Relaxed structures: I4/mmm HfH2(112) on F-43m ZnS(110)

4 cells of HfH2(112) on 3 of ZnS(110), with [11-1] along [1-1-2]; the film is strained by +1.0% and −4.7% in the plane and +2.9% along its normal. The learned potential PET-MAD placed the film on the substrate, for up to three pairs of terminations. DFT then relaxed up to 6 Å on each side of the interface, with the rest of the substrate held and the rest of the film rigid, and the same atoms of each slab alone.

The interface (56 H, 28 Hf, 30 S and 30 Zn atoms), relaxed in r2SCAN+rVV10:
144
Lattice="3.7975 5.3705 0 -7.595 5.3705 0 0 0 43.2" pbc="T T F"
S -3.799 4.121 6.827
S -0.002 4.121 6.827
S -3.799 9.491 6.827
Zn -1.902 3.067 7.392
Zn 1.896 3.067 7.392
Zn -1.902 8.438 7.392
Zn -3.796 5.366 8.767
Zn 0.002 5.366 8.767
Zn -3.796 10.737 8.767
S -1.898 1.343 8.869
S -5.695 6.714 8.869
S -1.898 6.714 8.869
S -3.796 4.047 10.726
S 0.001 4.047 10.726
S -3.796 9.418 10.726
Zn -1.898 2.696 10.775
Zn 1.9 2.696 10.775
Zn -1.898 8.066 10.775
Zn 0 0 12.646
S -1.899 1.343 12.646
Zn -3.798 5.37 12.646
Zn 0 5.37 12.646
S -5.696 6.713 12.646
S -1.899 6.713 12.646
Zn -1.899 2.685 14.544
Zn 1.899 2.685 14.544
S -3.797 4.028 14.544
S 0 4.028 14.544
Zn -1.899 8.056 14.544
S -3.798 9.398 14.544
Zn 0 0 16.443
S -1.899 1.343 16.443
Zn -3.798 5.37 16.443
Zn 0 5.37 16.443
S -5.696 6.713 16.443
S -1.899 6.713 16.443
Zn -1.899 2.685 18.342
Zn 1.899 2.685 18.342
S -3.797 4.028 18.342
S 0 4.028 18.342
Zn -1.899 8.056 18.342
S -3.798 9.398 18.342
Zn -3.764 5.425 20.185
Zn 0.054 5.383 20.25
Zn 3.758 5.384 20.214
S -5.715 6.679 20.212
S -1.85 6.735 20.249
S -1.879 1.412 20.309
S -3.802 9.277 22.01
Zn 1.808 2.576 22.126
S -3.739 4.153 22.092
Zn -1.783 8.12 22.108
S 0.077 4.111 22.176
Zn -1.829 2.778 22.255
Zn 3.055 4.703 23.978
Zn -3.735 5.273 24.152
S -5.644 6.853 24.201
S -1.261 7.041 24.168
S -1.775 1.768 24.344
Zn 0.493 5.16 24.332
Hf -3.538 3.099 26.058
Hf 0.217 0.649 26.188
Hf 2.187 3.266 26.167
H 0.253 2.644 26.292
H -1.739 3.94 26.288
Hf -1.884 5.926 26.28
H -3.496 9.332 26.295
H -3.699 5.169 26.43
H 2.192 5.252 26.43
H 0.091 6.545 26.41
H -1.658 7.968 26.468
H -5.533 6.672 26.576
H -0.696 1.279 27.933
H -2.658 2.65 27.915
Hf -0.728 3.291 27.895
H 1.208 3.958 27.901
H -0.774 5.322 27.945
Hf 1.16 5.984 27.936
Hf -2.628 8.676 27.95
H -4.494 3.937 27.97
H -6.457 5.334 27.957
Hf -4.541 5.945 28.019
H -2.621 6.65 28.034
H -4.536 8.03 28.007
H 0.268 2.745 29.623
H -1.588 4.042 29.633
H 2.175 5.429 29.648
H 0.302 6.736 29.643
Hf 0.277 0.713 29.665
Hf -3.51 3.366 29.658
Hf 2.176 3.4 29.669
H -3.5 5.398 29.691
Hf -1.614 6.052 29.684
H -5.407 6.771 29.686
H -1.614 8.089 29.665
H -3.507 9.445 29.664
H -0.541 1.531 31.347
H -2.454 2.885 31.347
Hf -0.547 3.551 31.347
H -4.338 4.216 31.347
H 1.358 4.216 31.347
H -6.251 5.571 31.347
H -0.555 5.57 31.347
Hf -4.345 6.236 31.347
Hf 1.351 6.236 31.347
H -2.439 6.902 31.347
H -4.353 8.256 31.347
Hf -2.446 8.921 31.347
Hf 0.509 1.019 32.971
H 0.483 3.049 33.013
Hf -3.288 3.704 32.971
Hf 2.408 3.704 32.971
H -1.366 4.356 33.013
H -3.314 5.734 33.013
H 2.382 5.734 33.013
Hf -1.389 6.39 32.971
H -5.164 7.041 33.013
H 0.533 7.041 33.013
H -1.416 8.419 33.013
H -3.265 9.726 33.013
H -0.328 1.885 34.622
H -2.191 3.204 34.62
H -4.126 4.57 34.622
H 1.57 4.57 34.622
H -5.988 5.889 34.62
H -0.292 5.889 34.62
H -2.227 7.256 34.622
H -4.089 8.574 34.62
Hf -0.316 3.879 34.745
Hf -4.114 6.564 34.745
Hf 1.582 6.564 34.745
Hf -2.215 9.249 34.745
Hf 0.799 1.427 36.131
Hf -2.998 4.112 36.131
Hf 2.698 4.112 36.131
Hf -1.099 6.798 36.131
H 0.768 3.416 36.479
H -1.115 4.743 36.487
H -3.029 6.102 36.479
H 2.667 6.102 36.479
H -4.913 7.428 36.487
H 0.784 7.428 36.487
H -1.13 8.787 36.479
H -3.014 10.113 36.487

The strained slab of I4/mmm HfH2(112) alone (56 H and 28 Hf atoms), relaxed in r2SCAN+rVV10:
84
Lattice="3.7975 5.3705 0 -7.595 5.3705 0 0 0 24" pbc="T T F"
H 0.187 2.535 6.886
H -1.737 3.896 6.885
H -3.61 5.22 6.886
H 2.086 5.22 6.886
H -5.535 6.581 6.885
H 0.161 6.581 6.885
H -1.711 7.905 6.886
H -3.636 9.266 6.885
Hf 0.167 0.519 7.202
Hf -3.631 3.205 7.202
Hf 2.066 3.205 7.202
Hf -1.732 5.89 7.202
Hf -0.707 3.312 8.591
Hf -4.505 5.997 8.591
Hf 1.192 5.997 8.591
Hf -2.606 8.682 8.591
H -0.712 1.303 8.712
H -2.6 2.638 8.712
H -4.509 3.988 8.712
H 1.187 3.988 8.712
H -6.397 5.323 8.712
H -0.701 5.323 8.712
H -2.611 6.673 8.712
H -4.498 8.008 8.712
H 0.333 2.83 10.322
H -1.509 4.132 10.323
H -3.465 5.515 10.322
H 2.232 5.515 10.322
H -5.306 6.817 10.323
H 0.39 6.817 10.323
H -1.566 8.2 10.322
H -3.407 9.503 10.323
Hf 0.365 0.801 10.351
Hf -3.433 3.486 10.351
Hf 2.264 3.486 10.351
Hf -1.534 6.171 10.351
H -0.454 1.641 12.003
H -2.367 2.995 12.002
Hf -0.46 3.661 12.002
H -4.251 4.326 12.003
H 1.445 4.326 12.003
H -6.164 5.68 12.002
H -0.468 5.68 12.002
Hf -4.258 6.346 12.002
Hf 1.438 6.346 12.002
H -2.352 7.011 12.003
H -4.266 8.365 12.002
Hf -2.359 9.031 12.002
Hf 0.596 1.129 13.626
Hf -3.201 3.814 13.626
Hf 2.495 3.814 13.626
Hf -1.302 6.499 13.626
H 0.57 3.159 13.668
H -1.279 4.465 13.668
H -3.227 5.844 13.668
H 2.469 5.844 13.668
H -5.077 7.151 13.668
H 0.62 7.151 13.668
H -1.329 8.529 13.668
H -3.178 9.836 13.668
H -0.241 1.995 15.277
H -2.103 3.313 15.275
H -4.039 4.68 15.277
H 1.657 4.68 15.277
H -5.901 5.999 15.275
H -0.205 5.999 15.275
H -2.14 7.365 15.277
H -4.002 8.684 15.275
Hf -0.229 3.989 15.401
Hf -4.027 6.674 15.401
Hf 1.669 6.674 15.401
Hf -2.128 9.359 15.401
Hf 0.886 1.537 16.787
Hf -2.911 4.222 16.787
Hf 2.785 4.222 16.787
Hf -1.012 6.907 16.787
H -1.043 0.841 17.134
H -2.927 2.167 17.142
H -4.841 3.526 17.134
H 0.855 3.526 17.134
H -6.724 4.852 17.142
H -1.028 4.852 17.142
H -2.942 6.211 17.134
H -4.826 7.538 17.142
